Relaxed surfaces of Cu2NiTe2 (P21/m)

Miller indices refer to the conventional cell with roughly a = 7.8 Å, b = 3.9 Å, c = 6.2 Å, beta = 90.3°. A slab's termination, or an adsorbate's site, needn't be the most stable one. Unless it was free, the lattice is the bulk crystal's, which may come from another functional.

A (001) slab (8 Cu, 4 Ni and 8 Te atoms), relaxed in r2SCAN:
20
Lattice="3.9695 0 0 0 7.919 0 0 0 23.6785" pbc="T T F"
Te 0.992 2.982 7.045
Te 0.992 7.132 7.099
Cu 2.977 1.2 7.382
Cu 0.992 5.056 8.665
Ni 2.977 7.028 8.777
Ni 0.992 1.045 8.909
Cu 2.977 3.185 8.854
Te 2.977 1.108 10.475
Te 2.977 5.09 10.508
Cu 0.992 6.919 10.455
Cu 2.977 1.297 13.223
Te 0.992 3.126 13.171
Te 0.992 7.108 13.204
Cu 0.992 5.031 14.825
Ni 2.977 7.172 14.769
Ni 0.992 1.188 14.901
Cu 2.977 3.16 15.013
Cu 0.992 7.016 16.296
Te 2.977 1.084 16.579
Te 2.977 5.234 16.634

A (001) slab with H added as an adsorbate (16 Cu, 1 H, 8 Ni and 16 Te atoms), relaxed in r2SCAN with the first 20 atoms held:
41
Lattice="-7.939 0 0 -3.9695 -7.919 0 0 0 23.6785" pbc="T T F"
Te -6.947 -4.937 5.795
Te -2.977 -4.937 5.795
Te -6.947 -0.787 5.849
Te -2.977 -0.787 5.849
Cu -8.931 -6.719 6.132
Cu -4.962 -6.719 6.132
Cu -6.947 -2.863 7.415
Cu -2.977 -2.863 7.415
Ni -4.962 -0.891 7.527
Ni -0.992 -0.891 7.527
Cu -8.931 -4.734 7.604
Cu -4.962 -4.734 7.604
Ni -10.916 -6.874 7.659
Ni -6.947 -6.874 7.659
Te -8.931 -6.811 9.225
Te -4.962 -6.811 9.225
Cu -6.947 -1 9.205
Cu -2.977 -1 9.205
Te -8.931 -2.829 9.258
Te -4.962 -2.829 9.258
Te -7.001 -4.804 11.945
Te -3.009 -4.79 11.852
Cu -8.986 -6.618 11.994
Cu -4.967 -6.609 11.969
Te -6.911 -0.805 11.953
Te -2.931 -0.788 11.959
Cu -2.993 -2.891 13.515
Ni -4.931 -0.754 13.518
Ni -0.93 -0.707 13.53
Cu -6.96 -2.876 13.574
Ni -6.964 -6.733 13.661
Cu -5.011 -4.786 13.746
Ni -10.89 -6.59 13.787
Cu -8.994 -4.814 13.86
H -10.524 -5.361 14.556
Cu -2.931 -0.955 15.037
Cu -6.904 -0.886 15.048
Te -4.945 -2.724 15.348
Te -8.804 -6.988 15.432
Te -5.007 -6.841 15.361
Te -8.908 -2.668 15.385

A (001) slab with H added as an adsorbate (16 Cu, 1 H, 8 Ni and 16 Te atoms), relaxed in r2SCAN with the first 20 atoms held:
41
Lattice="-7.939 0 0 -3.9695 -7.919 0 0 0 23.6785" pbc="T T F"
Te -6.947 -4.937 5.795
Te -2.977 -4.937 5.795
Te -6.947 -0.787 5.849
Te -2.977 -0.787 5.849
Cu -8.931 -6.719 6.132
Cu -4.962 -6.719 6.132
Cu -6.947 -2.863 7.415
Cu -2.977 -2.863 7.415
Ni -4.962 -0.891 7.527
Ni -0.992 -0.891 7.527
Cu -8.931 -4.734 7.604
Cu -4.962 -4.734 7.604
Ni -10.916 -6.874 7.659
Ni -6.947 -6.874 7.659
Te -8.931 -6.811 9.225
Te -4.962 -6.811 9.225
Cu -6.947 -1 9.205
Cu -2.977 -1 9.205
Te -8.931 -2.829 9.258
Te -4.962 -2.829 9.258
Te -2.977 -4.786 11.841
Cu -8.958 -6.61 11.987
Cu -4.936 -6.61 11.987
Te -6.947 -4.808 11.954
Te -6.947 -0.809 11.955
Te -2.977 -0.783 11.957
Cu -2.977 -2.887 13.51
Ni -4.977 -0.736 13.524
Ni -0.977 -0.736 13.524
Cu -6.947 -2.883 13.577
Ni -6.947 -6.731 13.662
Ni -10.916 -6.595 13.788
Cu -8.975 -4.806 13.811
Cu -4.919 -4.806 13.811
H -2.977 -5.344 14.549
Cu -2.977 -0.951 15.038
Cu -6.947 -0.894 15.049
Te -8.851 -6.914 15.393
Te -5.042 -6.914 15.393
Te -8.934 -2.697 15.367
Te -4.96 -2.697 15.367

A (001) slab with CO added as an adsorbate (1 C, 16 Cu, 8 Ni, 1 O and 16 Te atoms), relaxed in r2SCAN with the first 20 atoms held:
42
Lattice="-7.939 0 0 -3.9695 -7.919 0 0 0 23.6785" pbc="T T F"
Te -6.947 -4.937 5.795
Te -2.977 -4.937 5.795
Te -6.947 -0.787 5.849
Te -2.977 -0.787 5.849
Cu -8.931 -6.719 6.132
Cu -4.962 -6.719 6.132
Cu -6.947 -2.863 7.415
Cu -2.977 -2.863 7.415
Ni -4.962 -0.891 7.527
Ni -0.992 -0.891 7.527
Cu -8.931 -4.734 7.604
Cu -4.962 -4.734 7.604
Ni -10.916 -6.874 7.659
Ni -6.947 -6.874 7.659
Te -8.931 -6.811 9.225
Te -4.962 -6.811 9.225
Cu -6.947 -1 9.205
Cu -2.977 -1 9.205
Te -8.931 -2.829 9.258
Te -4.962 -2.829 9.258
Te -6.947 -4.829 11.845
Cu -8.954 -6.649 11.949
Cu -4.94 -6.649 11.949
Te -2.977 -4.712 11.915
Te -2.977 -0.801 11.942
Te -6.947 -0.789 11.97
Cu -6.947 -2.913 13.491
Ni -10.916 -6.703 13.591
Cu -2.977 -2.768 13.64
Ni -4.881 -0.722 13.589
Ni -1.073 -0.722 13.589
Ni -6.947 -6.758 13.671
Cu -8.899 -4.739 13.655
Cu -4.995 -4.739 13.655
Cu -6.947 -0.899 14.991
Te -9.007 -6.739 15.283
Te -4.886 -6.739 15.283
Te -8.86 -2.738 15.321
Te -5.033 -2.738 15.321
Cu -2.977 -0.85 15.365
C -2.977 -0.734 17.224
O -2.977 -0.717 18.359

A (001) slab with CO added as an adsorbate (1 C, 16 Cu, 8 Ni, 1 O and 16 Te atoms), relaxed in r2SCAN with the first 20 atoms held:
42
Lattice="-7.939 0 0 -3.9695 -7.919 0 0 0 23.6785" pbc="T T F"
Te -6.947 -4.937 5.795
Te -2.977 -4.937 5.795
Te -6.947 -0.787 5.849
Te -2.977 -0.787 5.849
Cu -8.931 -6.719 6.132
Cu -4.962 -6.719 6.132
Cu -6.947 -2.863 7.415
Cu -2.977 -2.863 7.415
Ni -4.962 -0.891 7.527
Ni -0.992 -0.891 7.527
Cu -8.931 -4.734 7.604
Cu -4.962 -4.734 7.604
Ni -10.916 -6.874 7.659
Ni -6.947 -6.874 7.659
Te -8.931 -6.811 9.225
Te -4.962 -6.811 9.225
Cu -6.947 -1 9.205
Cu -2.977 -1 9.205
Te -8.931 -2.829 9.258
Te -4.962 -2.829 9.258
Cu -8.7 -6.731 11.886
Te -6.707 -4.913 11.966
Te -3.029 -0.974 12.049
Te -7.029 -0.565 11.962
Te -2.762 -4.798 12.252
Cu -4.585 -6.413 12.87
Cu -4.229 -3.008 13.228
Cu -6.963 -2.729 13.413
Ni -1.034 -0.836 13.565
Ni -5.056 -0.72 13.56
Ni -6.97 -6.863 13.739
Cu -8.582 -4.772 13.823
Cu -5.663 -4.695 14.377
Ni -3.05 -5.134 14.849
Cu -3.033 -1.352 14.858
Cu -7.015 -0.656 15.094
Te -8.961 -6.843 15.369
Te -8.831 -2.659 15.366
Te -5.085 -6.977 15.487
Te -5.197 -2.465 15.634
C -3.062 -4.799 16.573
O -3.058 -4.676 17.713

A (001) slab (16 Cu, 8 Ni and 16 Te atoms), relaxed in HSE06+D4 with the first 20 atoms held:
40
Lattice="-7.939 0 0 -3.9695 -7.919 0 0 0 23.6785" pbc="T T F"
Te -6.947 -4.937 5.795
Te -2.977 -4.937 5.795
Te -6.947 -0.787 5.849
Te -2.977 -0.787 5.849
Cu -8.931 -6.719 6.132
Cu -4.962 -6.719 6.132
Cu -6.947 -2.863 7.415
Cu -2.977 -2.863 7.415
Ni -4.962 -0.891 7.527
Ni -0.992 -0.891 7.527
Cu -8.931 -4.734 7.604
Cu -4.962 -4.734 7.604
Ni -10.916 -6.874 7.659
Ni -6.947 -6.874 7.659
Te -8.931 -6.811 9.225
Te -4.962 -6.811 9.225
Cu -6.947 -1 9.205
Cu -2.977 -1 9.205
Te -8.931 -2.829 9.258
Te -4.962 -2.829 9.258
Te -6.947 -4.788 11.724
Te -2.977 -4.788 11.724
Cu -8.931 -6.619 11.839
Cu -4.962 -6.619 11.839
Te -6.947 -0.761 11.858
Te -2.977 -0.761 11.858
Cu -6.947 -2.915 13.405
Cu -2.977 -2.915 13.405
Ni -4.962 -0.856 13.372
Ni -0.992 -0.856 13.372
Ni -10.916 -6.672 13.477
Ni -6.947 -6.672 13.477
Cu -8.931 -4.702 13.576
Cu -4.962 -4.702 13.576
Cu -6.947 -0.905 14.927
Cu -2.977 -0.905 14.927
Te -8.931 -6.881 15.093
Te -4.962 -6.881 15.093
Te -8.931 -2.683 15.245
Te -4.962 -2.683 15.245

A (001) slab with H added as an adsorbate (16 Cu, 1 H, 8 Ni and 16 Te atoms), relaxed in HSE06+D4 with the first 20 atoms held:
41
Lattice="-7.939 0 0 -3.9695 -7.919 0 0 0 23.6785" pbc="T T F"
Te -6.947 -4.937 5.795
Te -2.977 -4.937 5.795
Te -6.947 -0.787 5.849
Te -2.977 -0.787 5.849
Cu -8.931 -6.719 6.132
Cu -4.962 -6.719 6.132
Cu -6.947 -2.863 7.415
Cu -2.977 -2.863 7.415
Ni -4.962 -0.891 7.527
Ni -0.992 -0.891 7.527
Cu -8.931 -4.734 7.604
Cu -4.962 -4.734 7.604
Ni -10.916 -6.874 7.659
Ni -6.947 -6.874 7.659
Te -8.931 -6.811 9.225
Te -4.962 -6.811 9.225
Cu -6.947 -1 9.205
Cu -2.977 -1 9.205
Te -8.931 -2.829 9.258
Te -4.962 -2.829 9.258
Te -2.977 -4.772 11.709
Cu -8.946 -6.622 11.842
Cu -4.948 -6.622 11.842
Te -6.947 -4.789 11.76
Te -6.947 -0.771 11.867
Te -2.977 -0.738 11.876
Cu -6.947 -2.896 13.433
Cu -2.977 -2.888 13.381
Ni -4.983 -0.808 13.402
Ni -0.972 -0.808 13.402
Ni -6.947 -6.666 13.493
Ni -10.916 -6.586 13.616
Cu -8.953 -4.738 13.598
Cu -4.94 -4.738 13.598
H -2.977 -5.408 14.453
Cu -2.977 -0.922 14.948
Cu -6.947 -0.881 14.952
Te -8.844 -6.92 15.178
Te -5.049 -6.92 15.178
Te -8.94 -2.681 15.232
Te -4.953 -2.681 15.232

A (001) slab with CO added as an adsorbate (1 C, 16 Cu, 8 Ni, 1 O and 16 Te atoms), relaxed in HSE06+D4 with the first 20 atoms held:
42
Lattice="-7.939 0 0 -3.9695 -7.919 0 0 0 23.6785" pbc="T T F"
Te -6.947 -4.937 5.795
Te -2.977 -4.937 5.795
Te -6.947 -0.787 5.849
Te -2.977 -0.787 5.849
Cu -8.931 -6.719 6.132
Cu -4.962 -6.719 6.132
Cu -6.947 -2.863 7.415
Cu -2.977 -2.863 7.415
Ni -4.962 -0.891 7.527
Ni -0.992 -0.891 7.527
Cu -8.931 -4.734 7.604
Cu -4.962 -4.734 7.604
Ni -10.916 -6.874 7.659
Ni -6.947 -6.874 7.659
Te -8.931 -6.811 9.225
Te -4.962 -6.811 9.225
Cu -6.947 -1 9.205
Cu -2.977 -1 9.205
Te -8.931 -2.829 9.258
Te -4.962 -2.829 9.258
Te -6.947 -4.826 11.687
Te -2.977 -4.735 11.715
Cu -8.954 -6.651 11.833
Cu -4.939 -6.651 11.833
Te -2.977 -0.768 11.862
Te -6.947 -0.743 11.876
Cu -6.947 -2.918 13.349
Ni -10.916 -6.641 13.434
Ni -4.905 -0.851 13.439
Ni -1.049 -0.851 13.439
Ni -6.947 -6.707 13.489
Cu -8.91 -4.686 13.498
Cu -4.983 -4.686 13.498
Cu -2.977 -2.855 13.474
Cu -6.947 -0.884 14.922
Te -9.005 -6.811 15.061
Te -4.888 -6.811 15.061
Te -8.863 -2.743 15.207
Te -5.03 -2.743 15.207
Cu -2.977 -0.903 15.201
C -2.977 -0.659 17.087
O -2.977 -0.58 18.21
